Relaxed point defects in CuCrO4 (Cmcm)

Each is one defect in a periodic cell, named by the atoms that it adds and removes. Nearby atoms may have rearranged, and its site needn't be the most stable one. Unless it was free, the lattice is the bulk crystal's, which may come from another functional.

One O vacancy (Cr16Cu16O63, net moment 1.6 μB), relaxed in r2SCAN:
95
Lattice="5.4154 8.7503 0 0 17.5006 0 0 35.0012 11.77" pbc="T T T"
Cu 0.05 17.501 0.043
Cu 0.036 8.7 0.064
O 5.409 19.723 0.092
O 0.009 2.257 0.217
O 2.711 6.66 0.19
O 2.742 15.342 0.174
O 1.341 12.921 1.331
Cr 5.403 20.669 1.369
O 3.996 21.678 1.39
O 1.333 8.545 1.524
O 3.995 12.923 1.487
Cr 2.764 16.177 1.517
O 1.364 17.164 1.54
O 4.16 17.17 1.533
Cr 0.012 20.712 1.491
O 1.418 21.701 1.466
Cr 2.754 25.072 1.489
O 4.163 26.068 1.457
O 0.017 11.012 2.683
O 2.825 15.132 2.758
O 0.032 19.808 2.795
O 2.808 24.134 2.769
Cu 0.021 17.493 2.91
Cu 2.81 21.799 2.881
Cu 0.041 26.278 2.976
Cu 2.762 30.653 2.969
O 0.078 15.137 3.112
O 2.723 19.525 3.095
O 2.734 28.682 3.207
O 0.242 24.068 3.416
O 4.089 26.563 4.281
Cr 0.093 14.226 4.411
O 1.287 17.613 4.373
Cr 2.697 18.585 4.375
O 1.587 21.882 4.352
O 4.122 21.963 4.379
O 1.301 26.651 4.441
Cr 2.723 27.597 4.416
O 4.14 35.146 4.411
O 1.603 30.866 4.486
Cr 0.472 23.131 4.67
O 4.457 31.156 5.01
O 2.696 36.986 5.698
O 5.407 41.423 5.687
Cu 5.292 26.133 5.783
O 2.77 28.404 5.776
Cu 2.813 39.05 5.843
O 1.359 24.042 5.895
O 5.367 28.403 6.029
Cu 2.847 30.711 6.02
Cu 5.325 35.277 5.958
O 0.025 28.598 6.094
O 2.733 32.925 6.1
O 3.686 43.17 6.793
Cr 2.254 24.946 7.124
O 1.123 34.722 7.312
O 1.143 26.203 7.437
Cr 0.027 29.499 7.415
O 1.436 30.476 7.413
Cr 2.63 33.863 7.381
O 4.015 34.882 7.413
O 1.414 38.927 7.351
O 4.004 39.191 7.383
Cr 5.413 46.727 7.382
O 4.048 30.265 7.511
O 2.479 41.503 8.374
O 5.411 45.658 8.602
O 0.003 28.562 8.696
O 2.647 32.946 8.675
Cu 2.678 39.309 8.809
Cu 5.381 43.683 8.832
Cu 2.701 48.096 8.873
Cu 5.33 52.544 8.901
O 5.309 41.699 9.042
O 2.693 45.775 8.998
O 5.33 50.201 9.024
O 2.708 37.077 9.116
O 1.393 39.546 10.274
O 3.971 39.662 10.263
Cr 5.372 40.652 10.28
O 1.299 43.894 10.33
O 4.141 43.917 10.318
Cr 2.71 44.877 10.306
O 3.968 48.273 10.336
O 1.361 48.419 10.251
Cr 5.383 49.265 10.306
Cr 2.739 36.169 10.429
O 4.151 52.667 10.404
O 1.385 35.165 10.467
O 0.009 41.425 11.606
O 2.711 45.837 11.578
O 5.393 58.98 11.626
Cu 2.686 39.39 11.743
O 2.731 54.612 11.709
Cu 2.673 48.087 11.759
